Relaxed structures from a DFT study of a Si dangling bond (backed by two Si and one Ge, a centre of the Pb family) near the interface of SiO2 on Si0.75Ge0.25(001) strained to Si

They can include metastable forms and reference structures, such as a clean host or a free molecule. Learned potentials proposed many of the starting structures, and made any amorphous part.

A reaction's end (Ge20H8NO69Si113, net moment 1 μB), relaxed in r2SCAN:
211
Lattice="10.8886 0 0 0 10.8886 0 0.5327 0.1803 30.2467" pbc="T T T"
O 2.844 8.177 0.149
O 8.357 2.696 0.236
Si 4.421 4.095 0.629
Si 1.685 7.085 0.591
Si 3.954 9.304 0.636
Si 1.308 1.252 0.699
Si 7.277 1.556 0.75
Si 7.478 7.361 0.744
Si 9.165 9.085 0.736
Si 9.475 3.762 0.826
Si 2.84 5.399 1.839
Si 8.352 5.509 1.949
Si 5.611 8.187 1.93
Si 2.851 0.023 1.968
Si 5.711 2.756 2.037
Si 0.123 8.191 1.952
Si 8.319 10.836 2.078
Si 0.081 2.59 2.163
Si 4.236 6.76 3.245
Si 4.251 1.386 3.305
Si 1.535 4.052 3.305
Si 1.496 9.539 3.334
Si 7.03 4.138 3.377
Si 9.732 6.79 3.355
Si 6.885 9.535 3.391
Si 9.646 1.261 3.502
Si 2.904 8.159 4.634
Si 2.919 2.741 4.686
Ge 0.174 5.398 4.737
Ge 5.571 5.434 4.727
Si 8.335 8.173 4.688
Si 8.345 2.744 4.755
Ge 0.157 10.81 4.829
Ge 5.544 10.897 4.768
Ge 1.568 1.382 6.127
Ge 6.968 1.397 6.149
Si 4.232 4.056 6.132
Ge 1.572 6.82 6.106
Ge 6.987 6.826 6.123
Si 4.192 9.487 6.116
Si 9.697 4.048 6.151
Si 9.647 9.46 6.171
Si 0.177 2.724 7.517
Si 5.594 2.742 7.529
Si 2.908 5.426 7.504
Si 8.348 5.419 7.5
Si 0.154 8.138 7.511
Si 5.586 8.184 7.497
Si 2.887 10.854 7.512
Si 8.332 10.876 7.515
Si 4.226 1.368 8.846
Si 9.701 1.359 8.858
Si 1.541 4.077 8.869
Si 7.003 4.067 8.878
Si 4.251 6.802 8.86
Si 9.693 6.779 8.867
Si 1.524 9.487 8.868
Si 6.957 9.527 8.864
Si 2.91 2.737 10.222
Si 8.396 2.739 10.242
Si 2.896 8.144 10.235
Si 8.337 8.159 10.194
Ge 5.569 10.896 10.242
Ge 5.619 5.432 10.253
Ge 11.051 5.414 10.278
Ge 11.037 10.853 10.251
Ge 1.566 1.37 11.629
Ge 6.991 1.401 11.621
Si 4.237 4.074 11.634
Si 4.21 9.508 11.618
Si 9.65 9.471 11.61
Si 9.718 4.054 11.705
Ge 1.566 6.787 11.709
Ge 7.019 6.824 11.665
Si 5.615 2.788 13.007
Si 5.597 8.214 12.98
Si 11.002 8.165 13.017
Si 8.271 10.801 12.954
Si 2.896 10.861 13.017
Si 11.111 2.703 13.055
Si 2.96 5.391 13.101
Si 8.38 5.442 13.072
Si 4.383 1.278 14.241
Si 9.635 1.288 14.212
Si 6.949 4.149 14.413
Si 4.29 6.894 14.377
Si 1.462 9.529 14.354
Si 6.934 9.498 14.408
Si 1.655 3.976 14.477
Si 9.712 6.824 14.461
Si 8.316 2.659 15.568
Si 10.916 10.852 15.648
Si 2.839 8.208 15.696
Ge 11.16 5.433 15.767
Ge 5.754 5.697 15.84
Si 8.322 8.2 15.806
Ge 5.59 10.886 15.843
H 3.459 1.759 16.262
O 0.927 1.109 16.441
Si 2.816 3.08 16.409
Si 9.86 3.787 16.851
Si 7.263 1.212 17.065
Si 1.817 6.662 17.125
Si 9.397 9.798 17.105
Si 4.202 4.705 17.239
Si 3.994 9.611 17.151
Ge 6.984 7.128 17.496
Si 0.461 2.204 17.569
O 8.321 10.954 17.598
H 2.169 0.154 17.691
O 3.082 5.809 17.729
O 1.867 2.991 17.792
H 9.293 4.29 18.099
N 2.899 10.5 18.129
O 6.75 2.118 18.33
O 1.04 7.303 18.395
O 5.05 4.187 18.528
O 9.91 9.024 18.463
Si 5.407 8.538 18.625
O 10.849 1.296 18.805
H 3.216 10.942 18.981
Si 6.327 3.437 19.168
Si 10.597 7.735 19.183
O 7.574 4.464 19.343
O 9.589 6.457 19.256
Si 8.018 6.037 19.45
O 5.957 9.835 19.514
O 4.806 7.503 19.761
Si 10.755 1.297 20.412
O 5.842 2.973 20.619
O 11.044 8.189 20.668
O 9.191 1.24 20.848
O 0.593 2.639 20.899
O 4.567 0.729 21.041
O 7.737 6.405 21.023
Si 5.6 10.37 21.009
O 0.595 10.845 20.973
O 3.216 2.942 21.212
Si 4.544 7.627 21.359
Si 4.662 2.294 21.475
O 1.555 4.962 21.614
Si 10.882 9.482 21.619
O 3.009 7.239 21.669
O 6.951 10.886 21.707
Si 1.744 3.345 21.777
O 4.89 9.15 21.805
Si 8.516 0.238 21.936
O 9.29 9.707 21.862
O 5.475 6.624 22.21
Si 6.984 6.103 22.433
Si 2.287 6.076 22.527
O 6.967 4.526 22.844
O 5.147 2.518 23.008
O 0.746 9.221 23.017
O 1.501 2.814 23.281
O 3.418 5.253 23.341
O 8.736 0.897 23.382
O 1.293 6.725 23.613
O 7.634 6.942 23.654
Si 6.169 3.49 23.818
H 1.97 3.213 24.022
Si 0.621 8.087 24.161
O 9.969 7.774 24.442
O 7.165 2.553 24.677
Si 8.043 1.199 24.797
O 5.317 4.38 24.87
Si 3.886 5.117 24.87
Si 8.56 7.221 24.95
O 7.122 10.804 25.2
O 2.732 4.176 25.524
O 1.316 8.6 25.509
O 3.999 6.565 25.562
O 9.252 1.444 25.839
O 8.761 5.822 25.757
O 7.94 8.361 25.928
O 5.412 8.81 25.963
H 2.809 10.576 26.036
Si 6.852 9.537 26.181
O 0.738 2.676 26.396
Si 2.116 9.434 26.64
Si 4.503 7.649 26.657
Si 2.02 3.557 26.836
Si 10.139 2.246 26.917
Si 8.975 5.211 27.241
O 9.364 3.634 27.258
O 3.21 8.399 27.282
O 3.108 2.619 27.573
O 5.289 4.146 27.642
O 6.913 10.152 27.683
O 1.618 4.796 27.783
O 5.359 6.825 27.768
O 1.077 9.986 27.752
O 5.37 1.442 27.959
O 7.589 5.39 28.042
O 10.177 6.054 27.959
O 10.355 1.215 28.155
Si 4.565 2.816 28.242
Si 6.008 5.445 28.323
Si 6.152 0.237 28.726
Si 0.592 5.539 28.783
Si 11.027 10.771 28.807
O 9.922 9.739 29.402
O 1.409 6.733 29.501
O 5.096 10.217 29.55
H 7.725 7.314 29.556
O 7.231 0.948 29.688
O 4.424 3.111 29.831
O 10.954 4.448 29.843
H 2.356 2.366 29.943
O 5.772 5.357 29.93
O 0.981 0.306 30.115

A reaction's end (Ge20H8NO69Si113, net moment 1 μB), relaxed in r2SCAN:
211
Lattice="10.8886 0 0 0 10.8886 0 0.5327 0.1803 30.2467" pbc="T T T"
O 2.826 8.21 0.155
O 8.337 2.72 0.252
Si 1.672 7.115 0.611
Si 3.946 9.33 0.643
Si 1.296 1.293 0.724
Si 4.417 4.123 0.651
Si 7.263 1.576 0.776
Si 7.465 7.389 0.778
Si 9.155 9.112 0.767
Si 9.45 3.787 0.853
Si 2.826 5.427 1.857
Si 2.838 0.05 1.983
Si 8.332 5.533 1.983
Si 0.108 8.213 1.983
Si 5.59 8.216 1.955
Si 5.695 2.779 2.067
Si 8.303 10.861 2.109
Si 0.055 2.616 2.189
Si 4.224 1.417 3.336
Si 1.512 4.082 3.326
Si 4.213 6.791 3.272
Si 7.01 4.163 3.412
Si 9.71 6.818 3.389
Si 1.481 9.567 3.357
Si 6.862 9.563 3.42
Si 9.62 1.292 3.535
Si 2.885 2.774 4.715
Si 2.878 8.185 4.664
Si 8.307 8.2 4.715
Ge 5.514 0.032 4.799
Si 8.317 2.77 4.792
Ge 0.147 5.418 4.769
Ge 5.541 5.46 4.755
Ge 0.133 10.834 4.853
Ge 1.542 6.846 6.141
Ge 1.531 1.413 6.162
Ge 6.935 1.423 6.188
Si 4.195 4.092 6.165
Si 9.667 4.071 6.193
Ge 6.955 6.857 6.158
Si 4.159 9.512 6.153
Si 9.614 9.489 6.199
Si 8.308 5.439 7.532
Si 2.872 5.454 7.549
Si 5.545 8.206 7.538
Si 11.002 8.164 7.538
Si 2.85 10.883 7.541
Si 11.017 2.737 7.566
Si 5.546 2.77 7.558
Si 8.296 10.893 7.552
Si 4.184 1.396 8.883
Si 9.637 1.384 8.918
Si 1.515 4.08 8.902
Si 6.952 4.092 8.904
Si 4.203 6.843 8.915
Si 9.65 6.807 8.893
Si 1.482 9.523 8.889
Si 6.92 9.546 8.903
Si 8.292 8.173 10.226
Si 2.877 2.752 10.277
Si 8.299 2.755 10.287
Ge 5.565 5.441 10.291
Ge 11.001 5.412 10.274
Si 2.848 8.21 10.27
Ge 5.523 10.92 10.273
Ge 10.986 10.863 10.291
Ge 1.521 1.382 11.679
Ge 6.894 1.428 11.709
Si 4.21 4.078 11.704
Si 9.647 4.072 11.702
Ge 1.517 6.803 11.679
Ge 6.968 6.839 11.701
Si 9.592 9.48 11.652
Si 4.153 9.579 11.678
Si 11.019 2.728 13.041
Si 10.926 8.111 13
Si 5.534 8.245 12.99
Si 8.226 10.826 12.985
Si 2.906 5.437 13.079
Si 8.324 5.43 13.092
Si 2.846 10.905 13.124
Si 5.521 2.789 13.157
Si 9.593 1.303 14.253
Si 1.399 9.449 14.306
Si 1.536 4.064 14.4
Si 4.254 6.909 14.386
Si 6.877 9.52 14.413
Si 4.157 1.432 14.544
Si 6.96 4.136 14.497
Si 9.632 6.812 14.483
Si 10.852 10.738 15.571
Si 8.353 2.657 15.699
Si 2.76 8.176 15.715
Ge 11.078 5.431 15.803
Ge 5.745 5.731 15.838
Si 8.256 8.21 15.794
Si 3.007 2.989 15.915
Ge 5.589 10.941 15.876
O 1.03 0.839 16.355
Si 10.042 3.655 16.968
Si 4.19 4.599 17.081
Si 1.798 6.568 17.133
Si 4.069 9.539 17.064
Si 9.391 9.738 17.087
Si 7.3 1.16 17.157
Si 0.749 2.036 17.417
O 2.308 2.561 17.435
Ge 6.968 7.124 17.493
O 3.009 5.597 17.667
O 8.354 10.892 17.667
H 2.9 0.748 17.761
N 3.082 10.722 18.199
O 4.997 3.954 18.347
H 9.654 3.981 18.353
O 9.989 8.959 18.416
O 6.776 1.983 18.471
O 1.107 7.226 18.46
H 2.169 10.358 18.476
Si 5.408 8.498 18.625
O 11.199 1.256 18.779
Si 6.301 3.393 19.111
H 3.598 10.928 19.059
O 7.54 4.446 19.166
O 9.591 6.399 19.211
Si 10.617 7.664 19.175
Si 8.009 5.999 19.392
O 5.912 9.844 19.464
O 4.776 7.512 19.782
Si 10.892 1.263 20.363
O 5.816 3.108 20.612
O 9.306 1.195 20.726
O 11.029 8.143 20.666
O 0.642 2.614 20.936
O 0.684 10.779 20.933
O 4.627 0.777 20.966
O 7.737 6.309 20.978
Si 5.644 10.399 20.969
O 3.228 2.939 21.246
Si 4.569 7.657 21.39
Si 4.696 2.335 21.469
O 1.588 4.973 21.638
Si 10.916 9.448 21.612
O 7.023 10.914 21.593
O 3.038 7.271 21.724
Si 1.766 3.356 21.821
O 4.928 9.196 21.79
Si 8.583 0.271 21.859
O 9.338 9.728 21.86
O 5.524 6.67 22.224
Si 7.019 6.094 22.424
Si 2.321 6.084 22.562
O 6.974 4.531 22.868
O 5.203 2.494 22.997
O 0.78 9.19 23.006
O 8.742 0.978 23.289
O 1.517 2.841 23.325
O 3.462 5.256 23.355
O 7.718 6.947 23.607
O 1.325 6.717 23.654
Si 6.19 3.481 23.838
H 1.95 3.262 24.077
Si 0.658 8.089 24.186
O 10.009 7.782 24.483
Si 8.095 1.207 24.75
O 7.194 2.55 24.688
O 5.319 4.345 24.89
Si 3.911 5.124 24.895
Si 8.588 7.221 24.949
O 7.201 10.791 25.148
O 2.73 4.221 25.55
O 1.367 8.642 25.505
O 4.054 6.58 25.561
O 8.754 5.817 25.75
O 9.325 1.45 25.763
O 7.945 8.357 25.915
O 5.433 8.841 25.958
H 2.836 10.611 26.098
Si 6.882 9.558 26.168
O 0.759 2.703 26.407
Si 4.54 7.671 26.664
Si 2.143 9.454 26.673
Si 10.157 2.248 26.894
Si 2.035 3.582 26.867
O 9.355 3.622 27.23
Si 8.981 5.204 27.237
O 3.239 8.405 27.288
O 3.13 2.635 27.577
O 5.297 4.173 27.655
O 6.931 10.2 27.657
O 1.638 4.803 27.833
O 5.4 6.851 27.771
O 1.082 9.974 27.776
O 10.195 6.047 27.93
O 5.383 1.466 27.974
O 10.347 1.202 28.119
O 7.607 5.39 28.055
Si 4.58 2.839 28.261
Si 6.026 5.464 28.343
Si 6.162 0.253 28.734
Si 0.588 5.555 28.806
Si 11.027 10.783 28.817
O 9.924 9.763 29.429
O 1.388 6.761 29.52
O 5.108 10.215 29.542
H 7.716 7.338 29.588
O 7.233 0.957 29.708
O 4.431 3.138 29.845
O 10.918 4.478 29.86
O 5.776 5.38 29.945
H 2.351 2.429 29.989
O 0.987 0.36 30.103

A reaction's end (Ge20H8NO69Si113, net moment 1 μB), relaxed in r2SCAN:
211
Lattice="10.8886 0 0 0 10.8886 0 0.5327 0.1803 30.2467" pbc="T T T"
O 2.829 8.189 0.159
O 8.339 2.701 0.253
Si 4.415 4.107 0.634
Si 1.672 7.093 0.603
Si 3.949 9.312 0.636
Si 1.292 1.272 0.711
Si 7.261 1.556 0.764
Si 9.454 3.77 0.846
Si 7.464 7.37 0.764
Si 9.155 9.095 0.752
Si 2.827 5.407 1.851
Si 5.594 8.197 1.948
Si 2.837 0.034 1.973
Si 8.332 5.517 1.972
Si 0.109 8.195 1.971
Si 5.693 2.762 2.053
Si 8.303 10.842 2.099
Si 0.059 2.598 2.184
Si 4.225 1.399 3.327
Si 1.513 4.064 3.322
Si 4.217 6.769 3.264
Si 1.482 9.549 3.346
Si 7.009 4.144 3.4
Si 9.712 6.8 3.38
Si 6.864 9.545 3.413
Si 9.624 1.27 3.526
Si 2.888 2.756 4.715
Ge 5.546 5.441 4.749
Si 2.883 8.168 4.657
Si 8.31 8.182 4.716
Si 8.321 2.751 4.783
Ge 0.152 5.406 4.764
Ge 0.138 10.814 4.847
Ge 5.519 10.907 4.792
Ge 1.547 6.832 6.132
Si 4.165 9.497 6.144
Ge 1.532 1.391 6.155
Ge 6.94 1.407 6.18
Si 4.202 4.075 6.163
Si 9.672 4.056 6.183
Ge 6.958 6.834 6.15
Si 9.622 9.472 6.197
Si 2.879 5.447 7.543
Si 8.315 5.425 7.53
Si 11.017 8.148 7.539
Si 5.556 8.191 7.53
Si 2.858 10.871 7.539
Si 8.304 10.884 7.549
Si 0.137 2.722 7.56
Si 5.559 2.754 7.558
Si 4.198 1.38 8.884
Si 9.646 1.371 8.921
Si 1.523 4.07 8.893
Si 6.959 4.081 8.91
Si 4.216 6.83 8.913
Si 9.665 6.785 8.892
Si 1.489 9.514 8.893
Si 6.928 9.532 8.896
Si 8.306 8.161 10.224
Si 2.89 2.747 10.274
Si 8.309 2.743 10.307
Ge 5.58 5.437 10.299
Ge 11.013 5.391 10.284
Si 2.865 8.202 10.279
Ge 5.546 10.908 10.279
Ge 11.003 10.862 10.298
Si 9.601 9.479 11.647
Ge 1.533 1.386 11.675
Ge 6.906 1.413 11.726
Si 4.224 4.07 11.707
Si 9.664 4.053 11.727
Ge 1.532 6.786 11.672
Ge 6.984 6.831 11.702
Si 4.181 9.569 11.689
Si 10.952 8.109 12.989
Si 5.57 8.236 13.01
Si 8.244 10.821 13.015
Si 11.04 2.698 13.081
Si 2.925 5.441 13.086
Si 8.338 5.431 13.107
Si 2.874 10.934 13.116
Si 5.534 2.776 13.176
Si 9.623 1.259 14.305
Si 1.456 9.44 14.262
Si 1.555 4.065 14.414
Si 4.286 6.896 14.398
Si 6.877 9.536 14.447
Si 6.977 4.123 14.51
Si 9.666 6.814 14.484
Si 4.173 1.427 14.588
Si 8.364 2.633 15.717
Si 2.805 8.184 15.698
Si 10.966 10.608 15.74
Ge 11.085 5.426 15.81
Si 8.286 8.214 15.795
Ge 5.777 5.727 15.858
Ge 5.532 10.887 15.928
Si 3.009 2.996 15.97
O 0.989 0.988 16.255
H 0.659 9.516 16.749
Si 10.024 3.673 16.985
Si 4.179 4.64 17.111
Si 1.782 6.619 17.112
Si 7.229 1.169 17.155
Si 3.942 9.563 17.189
Si 9.316 9.757 17.184
Si 0.747 2.073 17.434
O 2.264 2.669 17.459
Ge 6.997 7.139 17.502
O 2.999 5.656 17.655
O 8.27 10.905 17.712
H 1.953 10.605 18.056
H 9.597 4.052 18.341
N 2.919 10.418 18.261
O 6.712 2.033 18.441
O 4.97 4.04 18.404
O 1.04 7.267 18.408
O 9.837 8.963 18.527
Si 5.397 8.504 18.614
O 11.155 1.22 18.738
H 3.28 0.143 18.977
Si 6.27 3.425 19.132
O 7.524 4.46 19.192
Si 10.592 7.683 19.204
O 9.599 6.391 19.259
Si 8.014 6.005 19.412
O 5.937 9.832 19.457
O 4.839 7.476 19.781
Si 10.884 1.256 20.334
O 5.806 3.112 20.632
O 9.299 1.194 20.712
O 11.052 8.149 20.684
O 0.64 2.628 20.859
O 4.631 0.776 20.991
O 7.722 6.324 20.992
Si 5.634 10.394 20.95
O 0.68 10.804 20.954
O 3.221 2.936 21.264
Si 4.58 7.651 21.375
Si 4.688 2.326 21.481
O 1.58 4.976 21.604
Si 10.93 9.464 21.616
O 7.02 10.901 21.583
O 3.045 7.259 21.694
Si 8.577 0.266 21.844
Si 1.743 3.357 21.782
O 4.929 9.188 21.778
O 9.347 9.731 21.867
O 5.511 6.669 22.25
Si 7.008 6.096 22.433
Si 2.319 6.081 22.529
O 6.976 4.532 22.878
O 5.193 2.497 23.012
O 0.784 9.205 23.019
O 8.726 0.986 23.276
O 1.439 2.85 23.283
O 3.445 5.243 23.338
O 1.327 6.715 23.627
O 7.712 6.945 23.619
Si 6.186 3.483 23.84
H 1.896 3.247 24.032
Si 0.664 8.082 24.174
O 10.017 7.768 24.484
Si 8.085 1.205 24.735
O 7.185 2.551 24.701
O 5.315 4.355 24.891
Si 3.899 5.12 24.874
Si 8.594 7.215 24.947
O 7.197 10.786 25.144
O 2.726 4.21 25.538
O 1.371 8.61 25.509
O 4.032 6.574 25.552
O 9.317 1.438 25.756
O 8.758 5.811 25.753
O 7.957 8.352 25.92
O 5.439 8.824 25.946
H 2.827 10.6 26.083
Si 6.886 9.547 26.154
O 0.757 2.684 26.395
Si 4.539 7.659 26.647
Si 2.145 9.437 26.661
Si 2.032 3.566 26.848
Si 10.154 2.233 26.88
O 9.36 3.609 27.231
Si 8.98 5.19 27.233
O 3.25 8.404 27.288
O 3.123 2.621 27.568
O 5.298 4.152 27.65
O 6.928 10.182 27.651
O 1.632 4.782 27.823
O 5.397 6.831 27.755
O 1.088 9.958 27.774
O 10.188 6.031 27.943
O 5.375 1.447 27.973
O 10.346 1.187 28.11
O 7.606 5.371 28.056
Si 4.573 2.822 28.249
Si 6.023 5.448 28.327
Si 6.161 0.235 28.722
Si 0.589 5.534 28.798
Si 11.026 10.767 28.802
O 9.921 9.746 29.419
O 1.393 6.739 29.514
O 5.112 10.198 29.542
H 7.713 7.32 29.575
O 7.232 0.939 29.7
O 4.423 3.121 29.836
O 10.931 4.459 29.864
O 5.768 5.368 29.934
H 2.349 2.406 29.977
O 0.973 0.341 30.102

A reaction's end (Ge20H8NO69Si113, net moment 1 μB), relaxed in r2SCAN:
211
Lattice="10.8886 0 0 0 10.8886 0 0.5327 0.1803 30.2467" pbc="T T T"
O 2.832 8.21 0.16
O 8.343 2.721 0.258
Si 1.677 7.116 0.616
Si 3.951 9.33 0.648
Si 1.301 1.295 0.728
Si 4.422 4.124 0.657
Si 7.269 1.577 0.781
Si 7.472 7.39 0.781
Si 9.161 9.113 0.77
Si 9.456 3.788 0.857
Si 2.831 5.427 1.862
Si 2.842 0.051 1.987
Si 8.338 5.534 1.986
Si 0.114 8.214 1.986
Si 5.596 8.216 1.959
Si 5.7 2.779 2.072
Si 8.309 10.861 2.113
Si 0.062 2.618 2.195
Si 4.23 1.416 3.34
Si 1.518 4.082 3.331
Si 4.219 6.79 3.275
Si 7.016 4.163 3.416
Si 9.716 6.818 3.393
Si 1.487 9.566 3.361
Si 6.868 9.563 3.423
Si 9.627 1.291 3.539
Si 2.891 2.772 4.72
Si 2.884 8.183 4.667
Si 8.312 8.199 4.719
Ge 5.519 0.03 4.803
Si 8.323 2.768 4.795
Ge 0.152 5.418 4.773
Ge 5.547 5.459 4.759
Ge 0.139 10.833 4.858
Ge 1.548 6.845 6.144
Ge 1.536 1.411 6.167
Ge 6.941 1.421 6.191
Si 4.201 4.09 6.169
Si 9.672 4.069 6.195
Ge 6.961 6.855 6.162
Si 4.164 9.508 6.155
Si 9.62 9.487 6.203
Si 8.313 5.437 7.535
Si 5.551 8.203 7.541
Si 11.008 8.162 7.541
Si 2.855 10.878 7.544
Si 11.021 2.735 7.569
Si 5.551 2.767 7.561
Si 2.877 5.452 7.552
Si 8.3 10.891 7.556
Si 4.192 1.389 8.883
Si 9.64 1.382 8.922
Si 1.519 4.078 8.904
Si 6.958 4.089 8.907
Si 4.208 6.84 8.918
Si 9.657 6.804 8.894
Si 1.485 9.521 8.893
Si 6.925 9.543 8.907
Si 8.298 8.17 10.226
Si 2.88 2.741 10.272
Si 8.303 2.752 10.292
Ge 5.569 5.438 10.293
Ge 11.006 5.411 10.279
Si 2.852 8.208 10.273
Ge 5.531 10.918 10.28
Ge 10.988 10.86 10.295
Ge 1.524 1.379 11.681
Ge 6.901 1.425 11.72
Si 4.213 4.063 11.694
Si 9.651 4.07 11.705
Ge 1.522 6.804 11.683
Ge 6.974 6.837 11.7
Si 9.593 9.477 11.656
Si 4.157 9.577 11.682
Si 11.025 2.729 13.044
Si 10.93 8.114 13.004
Si 5.542 8.242 12.989
Si 8.232 10.821 12.997
Si 2.91 5.419 13.064
Si 8.327 5.427 13.094
Si 2.85 10.905 13.128
Si 5.516 2.783 13.161
Si 9.603 1.303 14.26
Si 1.405 9.449 14.315
Si 1.543 4.062 14.403
Si 4.269 6.876 14.36
Si 6.871 9.521 14.422
Si 6.957 4.132 14.495
Si 9.635 6.814 14.483
Si 4.15 1.434 14.555
Si 10.855 10.738 15.585
Si 8.338 2.646 15.695
Si 2.773 8.127 15.674
Ge 11.073 5.426 15.802
Ge 5.753 5.726 15.842
Si 8.257 8.211 15.794
Si 3.003 2.991 15.936
Ge 5.569 10.936 15.889
O 1.037 0.832 16.399
Si 10.02 3.656 16.955
Si 4.076 9.465 17.035
Si 4.193 4.603 17.09
Si 1.798 6.561 17.126
Si 9.384 9.74 17.091
Si 7.286 1.156 17.164
Si 0.741 2.066 17.437
O 2.282 2.612 17.445
Ge 6.983 7.12 17.497
H 2.203 10.967 17.476
O 3.011 5.602 17.674
O 8.346 10.892 17.669
N 2.896 10.507 18.095
H 9.64 3.989 18.34
O 5.007 3.969 18.357
O 1.115 7.255 18.443
O 9.979 8.961 18.421
O 6.777 1.99 18.476
H 3.367 0.351 18.63
Si 5.421 8.493 18.627
O 11.182 1.29 18.793
H 2.369 9.94 18.761
Si 6.308 3.4 19.12
O 7.551 4.447 19.177
O 9.609 6.398 19.218
Si 10.623 7.671 19.173
Si 8.024 6 19.398
O 5.908 9.85 19.451
O 4.783 7.51 19.782
Si 10.886 1.276 20.377
O 5.821 3.12 20.621
O 9.3 1.203 20.735
O 11.045 8.153 20.661
O 0.679 10.787 20.934
O 4.624 0.796 20.967
O 0.637 2.622 20.961
O 7.747 6.317 20.981
Si 5.628 10.413 20.952
O 3.23 2.959 21.248
Si 4.572 7.665 21.389
Si 4.696 2.348 21.473
Si 10.913 9.455 21.611
O 7.014 10.914 21.58
O 1.584 4.981 21.655
O 3.042 7.273 21.721
Si 1.77 3.364 21.834
O 4.915 9.21 21.776
O 9.331 9.726 21.848
Si 8.572 0.268 21.856
O 5.534 6.689 22.227
Si 7.026 6.105 22.427
Si 2.327 6.092 22.57
O 6.976 4.542 22.871
O 5.2 2.509 23.002
O 0.771 9.2 23.007
O 8.734 0.965 23.291
O 1.536 2.842 23.339
O 3.47 5.268 23.361
O 7.727 6.956 23.611
O 1.335 6.732 23.662
Si 6.194 3.491 23.84
H 1.975 3.262 24.087
Si 0.663 8.102 24.192
O 10.017 7.787 24.497
O 7.198 2.557 24.686
Si 8.094 1.21 24.751
O 5.328 4.355 24.897
Si 3.917 5.13 24.902
Si 8.593 7.227 24.956
O 7.197 10.798 25.159
O 1.376 8.66 25.506
O 2.739 4.223 25.555
O 4.056 6.585 25.572
O 9.328 1.455 25.76
O 8.755 5.822 25.756
O 7.948 8.363 25.921
O 5.435 8.845 25.967
H 2.849 10.622 26.114
Si 6.884 9.563 26.175
O 0.763 2.706 26.41
Si 4.543 7.675 26.673
Si 2.151 9.463 26.681
Si 10.16 2.251 26.894
Si 2.039 3.584 26.871
O 9.358 3.624 27.231
Si 8.984 5.207 27.241
O 3.241 8.409 27.297
O 3.132 2.638 27.583
O 5.299 4.177 27.661
O 6.935 10.201 27.666
O 1.641 4.807 27.834
O 5.404 6.854 27.779
O 1.087 9.979 27.783
O 10.197 6.049 27.936
O 5.387 1.469 27.98
O 10.347 1.204 28.118
O 7.61 5.391 28.061
Si 4.583 2.842 28.266
Si 6.03 5.467 28.349
Si 6.166 0.256 28.741
Si 0.592 5.557 28.81
Si 11.029 10.788 28.82
O 9.927 9.766 29.433
O 1.393 6.762 29.525
O 5.112 10.218 29.548
H 7.723 7.339 29.591
O 7.237 0.96 29.715
O 4.435 3.139 29.851
O 10.924 4.478 29.864
H 2.358 2.43 29.995
O 5.78 5.381 29.952
O 0.985 0.368 30.108
